Relaxed structures: Cmm2 V2MoO8(010) on F-43m InP(111)B

4 cells of V2MoO8(010) on 4 of InP(111)B, with [201] along [10-1]; the film is strained by +4.1% and −1.4% in the plane and −0.4% along its normal. The learned potential PET-MAD placed the film on the substrate, for up to three pairs of terminations. DFT then relaxed up to 6 Å on each side of the interface, with the rest of the substrate held and the rest of the film rigid, and the same atoms of each slab alone.

The interface (28 In, 12 Mo, 96 O, 28 P and 24 V atoms), relaxed in r2SCAN+rVV10:
188
Lattice="8.3241 0 0 -4.162 7.2089 0 0 0 64.8" pbc="T T F"
P -2.079 6.01 6.534
In -2.077 3.839 8.102
In -3.952 7.098 8.108
In -0.203 7.091 8.109
P 6.247 1.202 8.691
In 2.088 3.614 8.993
P 2.087 1.191 9.283
P -0.014 4.817 9.282
P 4.189 4.822 9.283
In 6.242 1.203 11.472
In 2.081 1.203 11.808
In 0.002 4.806 11.807
In 4.161 4.806 11.809
P 0 2.403 12.568
P 4.162 2.403 12.568
P -2.081 6.007 12.568
P 2.081 6.007 12.568
In 0 2.403 15.117
In 4.162 2.403 15.117
In -2.081 6.007 15.117
In 2.081 6.007 15.117
P 0 0 15.966
P 4.162 0 15.966
P -2.081 3.604 15.966
P 2.081 3.604 15.966
In 0 0 18.515
In 4.162 0 18.515
In -2.081 3.604 18.515
In 2.081 3.604 18.515
P 2.081 1.202 19.365
P 6.243 1.202 19.365
P 0 4.806 19.365
P 4.162 4.806 19.365
In 2.081 1.202 21.913
In 6.243 1.202 21.913
In 0 4.806 21.913
In 4.162 4.806 21.913
P 0 2.403 22.763
P 4.162 2.403 22.763
P -2.081 6.007 22.763
P 2.081 6.007 22.763
In -0.008 2.373 25.331
In -2.063 5.967 25.29
In 2.052 5.99 25.287
In 4.131 2.443 25.378
P 4.167 7.133 26.071
P -0.012 7.2 26.101
P -2.055 3.606 26.226
P 2.013 3.639 26.216
In 4.238 7.043 28.623
In 0.037 7.118 28.659
In -1.931 3.704 28.826
In 1.83 3.769 28.823
P 2.068 1.227 29.246
O -0.056 4.978 29.151
P 6.353 1.116 29.294
P 4.08 4.68 29.66
O -1.74 4.14 31.063
O 0.879 3.547 31.186
O 1.032 6.393 31.249
O -0.075 0.666 31.427
O 3.328 2.47 31.535
V -0.149 4.789 31.45
V 1.585 1.107 31.632
V 6.382 0.346 31.71
V 4.699 3.349 31.7
O -1.766 6.951 31.772
O 5.735 1.825 32.11
O 4.64 4.03 33.21
O -0.234 4.982 33.165
O 1.518 1.841 33.325
O 2.787 6.841 33.27
O 5.773 1.942 34.949
O 2.675 0.038 35.012
Mo 1.82 1.496 35.091
O 3.199 2.771 35.062
O -2.019 4.633 35.07
Mo -0.195 5.054 35.141
O 1.034 6.397 35.099
Mo 2.916 6.819 35.134
O -0.007 0.922 35.158
Mo 4.923 3.388 35.17
O 0.642 3.591 35.271
O 3.742 5.35 35.304
O 1.646 1.725 36.998
O 4.768 3.527 36.998
O -0.435 5.33 36.998
O 2.686 7.132 36.998
V 1.878 1.354 38.71
O 5.699 1.752 38.684
V 4.999 3.156 38.71
O 0.496 3.554 38.684
V -0.203 4.958 38.71
O 3.618 5.356 38.684
V 2.918 6.76 38.71
O -1.585 7.158 38.684
O 0.109 0.762 39.127
O 3.23 2.564 39.127
O -1.972 4.367 39.127
O 1.149 6.169 39.127
O 1.671 1.661 40.696
O 4.793 3.464 40.696
O -0.41 5.266 40.696
O 2.712 7.068 40.696
V 0.319 0.452 41.109
O 4.143 0.851 41.133
V 3.441 2.254 41.109
O -1.059 2.653 41.133
V -1.762 4.056 41.109
O 2.062 4.455 41.133
V 1.36 5.858 41.109
O -3.14 6.257 41.133
O 0.086 0.821 42.824
O 3.208 2.623 42.824
O -1.995 4.426 42.824
O 1.127 6.228 42.824
O 6.808 0.017 44.695
Mo 0.308 0.532 44.693
O 4.22 0.855 44.696
O 1.605 1.82 44.695
Mo 3.43 2.335 44.693
O -0.983 2.657 44.696
O 4.727 3.622 44.695
Mo -1.773 4.137 44.693
O 2.139 4.46 44.696
O -0.476 5.424 44.695
Mo 1.348 5.939 44.693
O -3.064 6.262 44.696
O 0.085 0.824 46.563
O 3.207 2.626 46.563
O -1.996 4.429 46.563
O 1.126 6.231 46.563
O 4.138 0.85 48.249
O -1.064 2.653 48.249
O 2.057 4.455 48.249
O -3.146 6.257 48.249
V 0.317 0.453 48.275
V 3.439 2.255 48.275
V -1.764 4.057 48.275
V 1.358 5.859 48.275
O 1.669 1.663 48.692
O 4.791 3.466 48.692
O -0.412 5.268 48.692
O 2.71 7.07 48.692
O 0.111 0.76 50.261
O 3.232 2.562 50.261
O -1.971 4.365 50.261
O 1.151 6.167 50.261
V 1.88 1.353 50.675
O 5.704 1.752 50.699
V 5.001 3.155 50.675
O 0.502 3.554 50.699
V -0.201 4.957 50.675
O 3.623 5.356 50.699
V 2.92 6.759 50.675
O -1.58 7.159 50.699
O 1.647 1.722 52.389
O 4.768 3.525 52.389
O -0.434 5.327 52.389
O 2.687 7.129 52.389
O 0.004 0.919 54.258
Mo 1.779 1.411 54.261
O 5.749 1.758 54.258
O 3.125 2.721 54.258
Mo 4.901 3.213 54.261
O 0.546 3.56 54.258
O -2.077 4.524 54.258
Mo -0.302 5.016 54.261
O 3.668 5.362 54.258
O 1.044 6.326 54.258
Mo 2.82 6.818 54.261
O -1.535 7.165 54.258
O 1.64 1.728 56.135
O 4.761 3.53 56.135
O -0.441 5.332 56.135
O 2.68 7.134 56.135
V 1.794 1.554 57.861
V 4.915 3.356 57.861
V -0.287 5.158 57.861
V 2.834 6.96 57.861
O 2.522 0.146 58.041
O 5.643 1.948 58.041
O 0.441 3.75 58.041
O 3.562 5.552 58.041
O -0.062 0.906 58.292
O 3.059 2.708 58.292
O -2.143 4.511 58.292
O 0.978 6.313 58.292

The strained slab of Cmm2 V2MoO8(010) alone (12 Mo, 96 O and 24 V atoms), relaxed in r2SCAN+rVV10:
132
Lattice="8.3241 0 0 -4.162 7.2089 0 0 0 40.96" pbc="T T F"
O 4.645 3.334 6.633
O 2.159 1.821 6.767
O 6.687 1.08 6.998
O 3.676 5.893 7.021
O 0.684 6.246 7.078
O 0.017 3.515 7.407
O -2.113 5.308 7.489
V 2.338 6.855 7.606
V 4.485 4.42 7.735
V -0.464 5.122 7.761
V 1.587 2.706 7.933
O 2.668 3.971 8.289
O 1.475 1.693 9.403
O 4.92 3.692 9.386
O -0.265 5.314 9.431
O 2.544 6.994 9.359
Mo 1.655 1.376 11.248
O 5.68 1.767 11.186
O 3.09 2.685 11.165
Mo 4.804 3.217 11.194
Mo 2.701 6.778 11.25
O -1.627 7.139 11.223
O -0.088 0.877 11.265
O 0.483 3.492 11.31
O -2.088 4.561 11.305
Mo -0.365 4.963 11.329
O 3.563 5.316 11.261
O 0.949 6.37 11.353
O 1.651 1.723 13.124
O 4.772 3.525 13.124
O -0.43 5.327 13.124
O 2.691 7.13 13.124
V 1.882 1.351 14.835
O 5.703 1.749 14.81
V 5.004 3.154 14.835
O 0.501 3.551 14.81
V -0.199 4.956 14.835
O 3.622 5.354 14.81
V 2.923 6.758 14.835
O -1.58 7.156 14.81
O 0.113 0.76 15.252
O 3.235 2.562 15.252
O -1.968 4.364 15.252
O 1.154 6.167 15.252
O 1.676 1.659 16.822
O 4.797 3.461 16.822
O -0.405 5.264 16.822
O 2.716 7.066 16.822
V 0.324 0.449 17.235
V 3.445 2.252 17.235
V -1.757 4.054 17.235
V 1.364 5.856 17.235
O 4.148 0.848 17.259
O -1.055 2.651 17.259
O 2.067 4.453 17.259
O -3.136 6.255 17.259
O 0.091 0.819 18.949
O 3.212 2.621 18.949
O -1.99 4.423 18.949
O 1.131 6.226 18.949
O 6.812 0.015 20.82
Mo 0.313 0.53 20.819
O 4.224 0.853 20.822
O 1.609 1.817 20.82
Mo 3.434 2.332 20.819
O -0.978 2.655 20.822
O 4.731 3.62 20.82
Mo -1.768 4.135 20.819
O 2.143 4.457 20.822
O -0.471 5.422 20.82
Mo 1.353 5.937 20.819
O -3.059 6.259 20.822
O 0.09 0.822 22.689
O 3.211 2.624 22.689
O -1.991 4.426 22.689
O 1.13 6.229 22.689
V 0.322 0.45 24.401
O 4.143 0.848 24.375
V 3.443 2.252 24.401
O -1.06 2.65 24.375
V -1.759 4.055 24.401
O 2.062 4.452 24.375
V 1.362 5.857 24.401
O -3.141 6.255 24.375
O 1.674 1.661 24.818
O 4.795 3.463 24.818
O -0.407 5.265 24.818
O 2.714 7.068 24.818
O 0.115 0.758 26.387
O 3.236 2.56 26.387
O -1.966 4.362 26.387
O 1.156 6.165 26.387
V 1.884 1.35 26.801
O 5.709 1.75 26.825
V 5.006 3.153 26.801
O 0.506 3.552 26.825
V -0.197 4.955 26.801
O 3.628 5.354 26.825
V 2.925 6.757 26.801
O -1.575 7.156 26.825
O 1.651 1.72 28.515
O 4.773 3.522 28.515
O -0.43 5.324 28.515
O 2.692 7.127 28.515
O 0.008 0.917 30.384
Mo 1.784 1.409 30.387
O 5.753 1.756 30.384
O 3.13 2.719 30.384
Mo 4.905 3.211 30.387
O 0.551 3.558 30.384
O -2.073 4.521 30.384
Mo -0.297 5.013 30.387
O 3.672 5.36 30.384
O 1.049 6.323 30.384
Mo 2.824 6.816 30.387
O -1.53 7.162 30.384
O 1.644 1.725 32.26
O 4.766 3.527 32.26
O -0.437 5.33 32.26
O 2.685 7.132 32.26
V 1.798 1.551 33.987
V 4.92 3.353 33.987
V -0.283 5.156 33.987
V 2.839 6.958 33.987
O 2.526 0.143 34.167
O 5.648 1.946 34.167
O 0.445 3.748 34.167
O 3.567 5.55 34.167
O -0.058 0.904 34.418
O 3.064 2.706 34.418
O -2.139 4.508 34.418
O 0.983 6.311 34.418
